Relaxed structures from a DFT study of B on Mg's site next to a vacancy of O in MgO (Fm-3m)

They can include metastable forms and reference structures, such as a clean host or a free molecule. Learned potentials proposed many of the starting structures, and made any amorphous part.

A periodic cell (BMg79O79, charge +1), relaxed in DD-r2SCAN (33.3% exact exchange):
159
Lattice="4.1658 8.3316 -8.3316 8.3316 8.3316 4.1658 8.3316 -8.3316 4.1658" pbc="T T T"
Mg 4.183 6.223 -6.263
Mg 6.271 8.313 -6.261
O 8.345 4.161 -6.232
O 6.253 6.248 -6.235
O 8.33 8.329 -6.245
Mg 10.416 2.085 -4.295
O 12.472 2.08 -4.162
Mg 4.173 4.148 -4.162
O 6.257 4.162 -4.153
O 4.146 6.248 -4.169
Mg 6.276 6.224 -4.161
O 8.341 6.243 -4.158
Mg 10.421 6.256 -4.162
O 6.248 8.349 -4.17
Mg 8.354 8.324 -4.165
O 10.422 8.332 -4.173
O 8.343 10.416 -4.163
Mg 10.431 10.416 -4.175
O 10.413 12.503 -4.163
O 12.489 14.581 -4.163
O 8.38 2.078 -4.115
O 10.425 4.126 -4.122
Mg 8.347 4.156 -4.144
O 12.488 10.416 -4.146
Mg 10.411 -0.096 -2.17
Mg 12.589 2.087 -2.17
O 8.366 0.017 -2.075
O 12.505 -0.01 -2.087
O 2.072 2.086 -2.081
Mg 4.159 2.083 -2.085
O 6.222 2.083 -2.09
O 14.574 2.079 -2.061
O 8.362 4.138 -2.075
O 12.479 4.134 -2.077
O 4.151 4.172 -2.084
Mg 6.244 4.166 -2.066
Mg 14.58 4.179 -2.077
O 16.652 4.168 -2.075
O 6.246 6.25 -2.094
O 14.576 6.243 -2.074
Mg 16.661 6.249 -2.082
Mg 8.334 6.255 -2.069
O 10.418 6.277 -2.095
Mg 12.498 6.271 -2.08
O 8.325 8.34 -2.09
Mg 10.417 8.342 -2.086
O 12.501 8.339 -2.078
Mg 14.579 8.333 -2.073
O 16.669 8.336 -2.07
Mg 8.339 10.414 -2.082
O 10.41 10.416 -2.082
Mg 12.496 10.415 -2.078
O 14.591 10.418 -2.058
Mg 10.416 12.479 -2.094
O 12.497 12.498 -2.073
Mg 14.588 12.497 -2.076
Mg 8.262 2.083 -2.002
Mg 10.416 4.241 -2.003
B 10.93 1.565 -0.578
O 10.509 0.309 -0.087
O 12.186 1.988 -0.087
Mg 10.413 -2.179 0
Mg 6.246 -2.074 -0.004
O 8.37 -2.041 -0.01
Mg 12.592 -0.097 0.017
O 2.079 0.008 0.006
Mg 4.163 -0.007 -0.002
O 6.23 -0.011 -0.004
Mg 8.297 0.08 -0.002
Mg 2.1 2.084 -0.018
O 4.149 2.087 0.005
Mg 6.212 2.097 0.016
O 8.195 2.087 -0.001
Mg 14.673 2.082 0.002
Mg 8.383 4.116 0.011
O 14.535 4.126 -0.006
Mg 4.161 4.175 0.005
O 6.227 4.182 -0.003
Mg 12.416 4.203 -0.001
Mg 16.67 4.17 -0.001
O 10.411 4.305 -0.001
Mg 6.254 6.24 0
Mg 14.569 6.249 0.004
O 16.663 6.249 0.009
Mg 18.749 6.224 -0.023
O 8.315 6.268 -0.005
Mg 10.401 6.289 0.017
O 12.507 6.27 -0.002
Mg 8.325 8.333 -0.004
O 10.408 8.346 0.001
Mg 12.497 8.339 0.002
O 14.589 8.337 0.01
Mg 16.654 8.336 0.002
O 18.752 8.356 0.005
Mg 10.413 10.409 -0.004
O 12.493 10.416 0.002
Mg 14.579 10.415 0.011
O 10.407 12.481 -0.001
O 10.417 -2.042 2.044
Mg 8.382 2.094 2.034
O 14.535 2.079 2.041
Mg 10.404 4.117 2.035
Mg 6.25 -4.152 2.066
O 8.329 -4.159 2.077
Mg 10.409 -4.169 2.087
Mg 4.174 -2.088 2.083
O 6.258 -2.085 2.085
Mg 8.339 -2.06 2.074
Mg 12.492 -2.086 2.097
Mg 6.254 0.012 2.08
O 8.356 0.007 2.059
O 12.492 0.003 2.062
Mg 14.582 0.002 2.094
Mg 10.417 0.079 2.126
Mg 4.18 2.084 2.083
O 6.234 2.084 2.094
Mg 12.416 2.081 2.123
O 12.489 4.144 2.06
Mg 6.257 4.158 2.073
O 8.328 4.169 2.085
Mg 14.557 4.161 2.072
O 16.654 4.166 2.079
Mg 8.339 6.237 2.071
Mg 12.481 6.248 2.082
O 14.58 6.248 2.08
Mg 16.648 6.244 2.086
O 18.749 6.249 2.103
O 6.244 6.253 2.086
O 10.412 6.266 2.098
O 8.325 8.339 2.082
Mg 10.413 8.331 2.083
O 12.49 8.335 2.085
Mg 14.56 8.331 2.085
O 10.412 2.086 2.219
Mg 8.346 8.313 4.145
O 10.402 -4.164 4.167
Mg 8.325 -4.15 4.162
O 8.334 -2.082 4.164
Mg 10.41 -2.07 4.168
O 12.487 -2.076 4.165
Mg 8.335 0.017 4.167
O 10.418 -0.009 4.19
Mg 12.494 0.001 4.177
O 14.571 0.004 4.157
Mg 10.4 2.098 4.2
O 12.506 2.083 4.185
Mg 14.567 2.086 4.151
O 16.65 2.086 4.153
Mg 8.342 4.155 4.157
O 10.417 4.179 4.189
Mg 12.485 4.167 4.164
O 14.581 4.173 4.154
Mg 16.651 4.161 4.157
Mg 10.416 6.235 4.156
O 12.497 6.243 4.167
Mg 14.581 -0.012 6.226
Mg 12.493 2.085 6.242
O 14.584 2.087 6.223
Mg 16.669 2.083 6.223

A periodic cell (BMg79O79, charge +3), relaxed in r2SCAN:
159
Lattice="4.2038 8.4076 -8.4076 8.4076 8.4076 4.2038 8.4076 -8.4076 4.2038" pbc="T T T"
Mg 6.265 8.406 -6.389
Mg 4.209 6.305 -6.323
O 6.333 6.328 -6.324
Mg 8.385 10.61 -6.203
O 6.356 8.413 -4.255
O 8.386 2.091 -4.182
Mg 10.501 2.106 -4.204
O 12.595 2.111 -4.211
O 2.111 4.197 -4.186
Mg 4.209 4.234 -4.225
O 6.298 4.2 -4.196
Mg 8.403 4.207 -4.216
O 10.499 4.211 -4.205
O 4.22 6.306 -4.211
Mg 6.32 6.321 -4.231
O 8.413 6.345 -4.245
Mg 10.5 6.289 -4.208
O 10.481 8.411 -4.215
O 8.414 10.489 -4.204
Mg 10.515 10.523 -4.19
O 10.492 12.603 -4.206
O 12.593 14.698 -4.212
Mg 8.403 8.405 -4.096
O 12.604 8.404 -2.151
Mg 6.456 0.003 -2.127
O 8.414 0.007 -2.055
Mg 10.532 -0.003 -2.104
O 12.604 0 -2.106
O 2.184 2.047 -2.075
O 6.243 2.046 -2.071
Mg 8.446 2.12 -2.112
O 10.51 2.107 -2.099
Mg 12.605 2.1 -2.109
O 14.746 2.095 -2.121
Mg 4.207 2.263 -2.131
O 4.212 4.223 -2.064
O 8.395 4.204 -2.098
Mg 10.514 4.208 -2.104
O 12.618 4.21 -2.102
Mg 14.701 4.21 -2.107
Mg 6.32 4.254 -2.118
O 6.317 6.319 -2.108
Mg 8.413 6.306 -2.092
O 10.513 6.315 -2.096
Mg 12.607 6.287 -2.132
O 14.701 6.312 -2.1
Mg 16.805 6.33 -2.086
O 8.422 8.407 -2.072
Mg 10.502 8.406 -2.109
Mg 14.723 8.41 -2.132
O 16.794 8.409 -2.086
Mg 8.411 10.515 -2.076
O 10.516 10.501 -2.089
Mg 12.611 10.527 -2.132
O 14.696 10.497 -2.095
Mg 16.806 10.504 -2.098
Mg 10.512 12.611 -2.095
O 12.612 12.604 -2.095
Mg 14.712 12.61 -2.118
O 16.808 12.591 -2.095
Mg 12.605 8.399 -0.194
Mg 6.23 -2.156 0.002
O 8.362 -2.061 -0.002
Mg 10.532 -2.109 -0.002
O 1.981 -0.007 -0.04
Mg 8.553 -0.005 0.015
O 10.543 -0.003 0
Mg 12.631 -0.002 -0.019
O 5.936 0.053 -0.009
O 4.254 1.743 -0.006
Mg 2.055 2.031 0.002
O 8.399 2.076 -0.01
Mg 10.539 2.108 -0.003
O 12.627 2.093 -0.018
Mg 14.706 2.091 0.001
Mg 6.404 2.209 -0.017
O 6.273 4.204 -0.009
Mg 8.434 4.232 0
O 10.515 4.208 0.002
Mg 12.615 4.178 -0.01
O 14.717 4.208 0.005
Mg 16.809 4.227 0.027
Mg 4.197 4.355 0.014
Mg 6.31 6.336 0.004
O 8.412 6.31 0.01
Mg 10.517 6.31 0.015
Mg 14.698 6.304 0.008
O 16.792 6.317 0.02
Mg 18.91 6.301 0.008
Mg 8.383 8.408 0.005
Mg 16.831 8.409 -0.008
O 18.895 8.405 0.01
Mg 20.966 8.392 0.005
Mg 10.51 10.503 0.012
Mg 14.713 10.515 -0.011
O 12.613 6.352 0.057
O 10.564 8.408 0.064
O 14.653 8.412 0.054
O 12.615 10.459 0.05
B 4.712 0.516 0.499
O 4.288 0.089 1.758
Mg 4.2 -2.152 2.022
Mg 6.296 -4.219 2.102
O 8.414 -4.211 2.101
Mg 10.498 -4.188 2.109
O 6.291 -2.076 2.082
Mg 8.408 -2.117 2.09
O 10.509 -2.101 2.095
Mg 12.619 -2.069 2.086
O 8.395 0.002 2.068
Mg 10.536 0.001 2.103
O 12.625 0 2.086
Mg 14.71 0.003 2.109
O 6.281 2.085 2.064
Mg 8.421 2.112 2.106
O 10.502 2.089 2.088
Mg 12.615 2.079 2.095
O 14.728 2.085 2.098
O 12.615 4.138 2.08
O 4.201 4.204 2.078
Mg 6.308 4.224 2.113
O 8.4 4.201 2.085
Mg 10.498 4.176 2.108
Mg 14.719 4.159 2.108
O 16.806 4.21 2.113
Mg 12.598 6.108 2.149
O 6.284 6.301 2.103
Mg 8.379 6.294 2.113
O 10.55 6.344 2.1
Mg 16.827 6.295 2.119
O 18.911 6.301 2.112
O 14.653 6.383 2.128
O 8.346 8.407 2.09
Mg 6.396 -0.023 2.197
Mg 10.318 8.394 2.15
Mg 8.403 -4.213 4.198
O 10.553 -4.243 4.197
O 8.404 -2.105 4.186
Mg 10.499 -2.085 4.194
O 12.605 -2.064 4.205
Mg 8.424 -0.001 4.199
O 10.502 0 4.19
Mg 12.611 0.011 4.201
O 14.705 0.002 4.204
O 8.391 2.095 4.187
Mg 10.504 2.098 4.196
O 12.603 2.084 4.204
Mg 14.707 2.091 4.209
O 16.831 2.094 4.223
Mg 12.594 4.143 4.211
Mg 8.412 4.213 4.201
O 10.492 4.184 4.193
O 14.72 4.181 4.2
Mg 16.809 4.199 4.211
O 12.604 6.176 4.166
Mg 10.552 6.345 4.194
Mg 14.689 0.002 6.306
O 14.696 2.101 6.312
Mg 16.773 2.108 6.31

A periodic cell (BMg79O79, charge +2, net moment 1 μB), relaxed in r2SCAN:
159
Lattice="4.2038 8.4076 -8.4076 8.4076 8.4076 4.2038 8.4076 -8.4076 4.2038" pbc="T T T"
Mg 6.263 8.407 -6.386
Mg 4.205 6.305 -6.32
O 6.33 6.329 -6.319
Mg 8.388 10.611 -6.204
O 6.352 8.413 -4.252
O 8.394 2.095 -4.19
Mg 10.5 2.104 -4.204
O 12.591 2.111 -4.205
Mg 4.208 4.216 -4.218
O 6.303 4.206 -4.202
Mg 8.404 4.206 -4.215
O 10.5 4.21 -4.205
O 4.216 6.303 -4.206
Mg 6.317 6.316 -4.229
O 8.413 6.346 -4.246
Mg 10.502 6.29 -4.203
O 10.485 8.411 -4.209
Mg 12.63 8.406 -4.191
O 8.413 10.489 -4.204
Mg 10.519 10.524 -4.185
O 10.494 12.606 -4.204
O 12.59 14.699 -4.206
Mg 8.405 8.406 -4.096
O 8.377 0.006 -2.055
Mg 10.519 -0.002 -2.104
O 12.597 0 -2.099
O 2.149 2.076 -2.078
Mg 4.207 2.149 -2.144
O 6.277 2.08 -2.076
Mg 8.425 2.11 -2.114
O 10.502 2.102 -2.097
Mg 12.601 2.101 -2.107
O 14.743 2.095 -2.115
O 4.212 4.184 -2.063
Mg 6.311 4.231 -2.12
O 8.398 4.205 -2.1
Mg 10.511 4.205 -2.104
O 12.615 4.203 -2.106
Mg 14.7 4.209 -2.107
O 6.311 6.312 -2.109
Mg 8.41 6.303 -2.092
O 10.507 6.309 -2.103
Mg 12.608 6.294 -2.113
O 14.709 6.305 -2.107
Mg 16.809 6.328 -2.09
O 8.413 8.407 -2.079
Mg 10.509 8.407 -2.092
O 12.606 8.405 -2.12
Mg 14.719 8.41 -2.115
O 16.805 8.409 -2.096
Mg 8.408 10.517 -2.077
O 10.509 10.507 -2.096
Mg 12.612 10.521 -2.114
O 14.704 10.503 -2.102
Mg 16.81 10.504 -2.101
Mg 10.509 12.615 -2.095
O 12.61 12.612 -2.1
Mg 14.712 12.612 -2.118
O 16.813 12.591 -2.094
Mg 12.603 8.398 -0.091
O 10.511 -4.204 0.013
Mg 6.231 -2.153 0.003
O 8.363 -2.062 0.005
Mg 10.525 -2.11 0
O 1.974 -0.003 -0.021
Mg 8.529 -0.003 0.008
O 10.532 -0.003 0.002
Mg 12.625 -0.002 -0.015
O 5.967 0.069 0.039
O 4.272 1.767 0.039
Mg 2.055 2.03 0.002
O 8.402 2.079 -0.002
Mg 10.533 2.11 -0.001
O 12.622 2.096 -0.013
Mg 14.703 2.096 0.002
Mg 6.406 2.208 -0.016
O 6.279 4.205 -0.003
Mg 8.433 4.231 0.002
O 10.51 4.203 -0.001
Mg 12.613 4.195 -0.004
O 14.722 4.204 0
Mg 16.81 4.229 0.028
Mg 4.2 4.331 0.005
Mg 6.313 6.331 0.003
O 8.407 6.305 0.005
Mg 10.516 6.31 0.011
O 12.613 6.315 0.015
Mg 14.7 6.304 0.001
O 16.799 6.312 0.013
Mg 18.909 6.304 0.008
Mg 8.4 8.408 0.01
O 10.525 8.408 0.023
O 14.695 8.41 0.009
Mg 16.816 8.409 -0.004
O 18.894 8.405 0.011
Mg 20.974 8.393 -0.003
Mg 10.508 10.504 0.006
O 12.614 10.5 0.008
Mg 14.715 10.515 -0.017
B 4.721 0.52 0.51
O 4.286 0.084 1.769
Mg 4.203 -2.15 2.024
Mg 6.3 -4.22 2.102
O 8.412 -4.207 2.105
Mg 10.508 -4.207 2.109
O 6.296 -2.077 2.09
Mg 8.411 -2.119 2.096
O 10.513 -2.105 2.099
Mg 12.618 -2.083 2.088
O 8.402 0.002 2.076
Mg 10.533 0.001 2.106
O 12.623 0 2.087
Mg 14.71 0.002 2.11
O 6.291 2.092 2.082
Mg 8.425 2.115 2.112
O 10.506 2.093 2.093
Mg 12.614 2.092 2.096
O 14.723 2.091 2.097
O 4.205 4.204 2.078
Mg 6.314 4.226 2.116
O 8.401 4.201 2.09
Mg 10.508 4.195 2.109
O 12.615 4.169 2.083
Mg 14.711 4.181 2.107
O 16.808 4.21 2.111
Mg 12.6 6.215 2.146
O 6.291 6.304 2.102
Mg 8.397 6.304 2.114
O 10.524 6.319 2.099
O 14.684 6.349 2.125
Mg 16.808 6.305 2.118
O 18.904 6.306 2.113
O 8.374 8.407 2.092
Mg 10.422 8.396 2.148
Mg 14.752 8.411 2.062
Mg 6.402 -0.02 2.201
Mg 8.404 -4.213 4.201
O 10.552 -4.244 4.203
O 8.406 -2.103 4.193
Mg 10.502 -2.091 4.199
O 12.609 -2.075 4.2
O 10.505 -0.001 4.195
Mg 12.613 0.009 4.202
O 14.709 0.001 4.203
O 8.396 2.093 4.196
Mg 10.507 2.101 4.201
O 12.608 2.088 4.2
Mg 14.712 2.094 4.208
O 16.825 2.1 4.217
Mg 8.414 4.215 4.205
O 10.493 4.186 4.197
Mg 12.596 4.156 4.202
O 14.723 4.182 4.205
Mg 16.809 4.201 4.211
O 12.608 6.174 4.184
Mg 10.556 6.35 4.194
Mg 14.7 0.002 6.305
O 14.704 2.098 6.311
Mg 16.794 2.1 6.309

A periodic cell (BMg79O79, charge +1), relaxed in r2SCAN:
159
Lattice="4.2038 8.4076 -8.4076 8.4076 8.4076 4.2038 8.4076 -8.4076 4.2038" pbc="T T T"
O 8.422 4.2 -6.289
Mg 4.221 6.28 -6.32
O 6.31 6.306 -6.292
Mg 6.328 8.389 -6.318
O 8.406 8.405 -6.302
Mg 10.51 2.105 -4.332
O 8.455 2.097 -4.154
O 12.587 2.099 -4.201
Mg 4.212 4.185 -4.2
O 6.314 4.201 -4.191
Mg 8.423 4.194 -4.182
O 10.52 4.165 -4.161
O 4.183 6.305 -4.207
Mg 6.334 6.28 -4.199
O 8.417 6.3 -4.197
Mg 10.516 6.314 -4.2
O 6.305 8.426 -4.208
Mg 8.43 8.4 -4.203
O 10.517 8.408 -4.211
O 8.42 10.511 -4.201
Mg 10.526 10.511 -4.214
O 12.601 10.511 -4.183
O 10.509 12.617 -4.2
O 12.603 14.714 -4.201
Mg 10.507 -0.093 -2.19
Mg 12.699 2.105 -2.19
O 8.442 0.017 -2.094
O 12.62 -0.011 -2.106
O 2.091 2.105 -2.1
Mg 4.197 2.102 -2.104
O 6.279 2.102 -2.11
O 14.706 2.098 -2.079
O 4.189 4.21 -2.103
Mg 6.3 4.204 -2.085
O 8.439 4.176 -2.094
O 12.592 4.171 -2.096
Mg 14.712 4.217 -2.095
O 16.804 4.205 -2.094
O 6.303 6.306 -2.113
Mg 8.41 6.312 -2.088
O 10.513 6.334 -2.114
Mg 12.611 6.329 -2.099
O 14.708 6.3 -2.092
Mg 16.813 6.306 -2.1
O 8.401 8.417 -2.109
Mg 10.513 8.418 -2.105
O 12.615 8.415 -2.097
Mg 14.712 8.409 -2.092
O 16.821 8.411 -2.089
Mg 8.415 10.509 -2.101
O 10.505 10.511 -2.101
Mg 12.609 10.51 -2.097
O 14.724 10.513 -2.077
Mg 10.512 12.592 -2.113
O 12.611 12.612 -2.092
Mg 14.721 12.611 -2.095
Mg 8.34 2.102 -2.021
Mg 10.511 4.277 -2.022
B 11.031 1.578 -0.583
O 10.603 0.313 -0.085
O 12.296 2.008 -0.085
Mg 10.508 -2.201 0
Mg 6.303 -2.093 -0.005
O 8.447 -2.06 -0.01
Mg 12.707 -0.098 0.018
O 2.099 0.008 0.005
Mg 4.201 -0.007 -0.002
O 6.287 -0.011 -0.004
Mg 8.373 0.081 -0.003
Mg 2.119 2.103 -0.018
O 4.187 2.106 0.005
Mg 6.269 2.117 0.015
O 8.27 2.106 -0.002
Mg 14.81 2.102 0.002
Mg 4.199 4.213 0.005
O 6.284 4.22 -0.003
Mg 8.46 4.153 0.01
Mg 12.529 4.241 -0.002
O 14.668 4.164 -0.006
Mg 16.823 4.208 -0.001
O 10.506 4.344 -0.001
Mg 6.311 6.296 0
O 8.39 6.325 -0.005
Mg 10.495 6.346 0.016
O 12.621 6.327 -0.002
Mg 14.702 6.306 0.004
O 16.815 6.306 0.009
Mg 18.92 6.281 -0.023
Mg 8.401 8.409 -0.004
O 10.503 8.422 0.001
Mg 12.611 8.415 0.002
O 14.722 8.413 0.01
Mg 16.806 8.412 0.002
O 18.923 8.431 0.005
Mg 10.508 10.504 -0.004
O 12.607 10.511 0.002
Mg 14.712 10.51 0.011
O 10.502 12.595 -0.001
Mg 6.307 -4.19 2.084
O 8.405 -4.197 2.096
Mg 10.504 -4.208 2.106
Mg 4.212 -2.107 2.102
O 6.315 -2.104 2.104
Mg 8.415 -2.079 2.093
O 10.512 -2.061 2.062
Mg 12.606 -2.105 2.116
Mg 6.311 0.012 2.099
O 8.433 0.007 2.077
O 12.606 0.003 2.081
Mg 14.715 0.002 2.113
Mg 10.512 0.08 2.147
Mg 4.218 2.103 2.101
O 6.291 2.103 2.113
Mg 8.461 2.113 2.052
Mg 12.529 2.099 2.144
O 14.667 2.098 2.06
Mg 6.315 4.196 2.092
O 8.405 4.207 2.103
Mg 10.499 4.153 2.053
O 12.603 4.181 2.078
Mg 14.689 4.199 2.091
O 16.806 4.204 2.098
O 6.301 6.31 2.105
Mg 8.415 6.294 2.089
O 10.507 6.323 2.117
Mg 12.595 6.305 2.1
O 14.713 6.305 2.099
Mg 16.801 6.301 2.105
O 18.92 6.307 2.123
O 8.401 8.415 2.101
Mg 10.508 8.407 2.102
O 12.604 8.411 2.104
Mg 14.693 8.407 2.104
O 10.507 2.105 2.242
Mg 8.401 -4.188 4.2
O 10.496 -4.202 4.205
O 8.41 -2.1 4.202
Mg 10.505 -2.089 4.206
O 12.601 -2.095 4.203
Mg 8.411 0.017 4.205
O 10.513 -0.009 4.229
Mg 12.608 0.001 4.216
O 14.704 0.004 4.195
Mg 10.495 2.117 4.239
O 12.621 2.102 4.224
Mg 14.7 2.105 4.189
O 16.801 2.105 4.191
Mg 8.419 4.192 4.194
O 10.512 4.218 4.228
Mg 12.599 4.205 4.202
O 14.714 4.212 4.192
Mg 16.803 4.198 4.195
Mg 10.511 6.291 4.193
O 12.611 6.299 4.204
Mg 8.422 8.389 4.183
Mg 14.714 -0.012 6.283
Mg 12.607 2.104 6.299
O 14.717 2.106 6.281
Mg 16.821 2.102 6.28
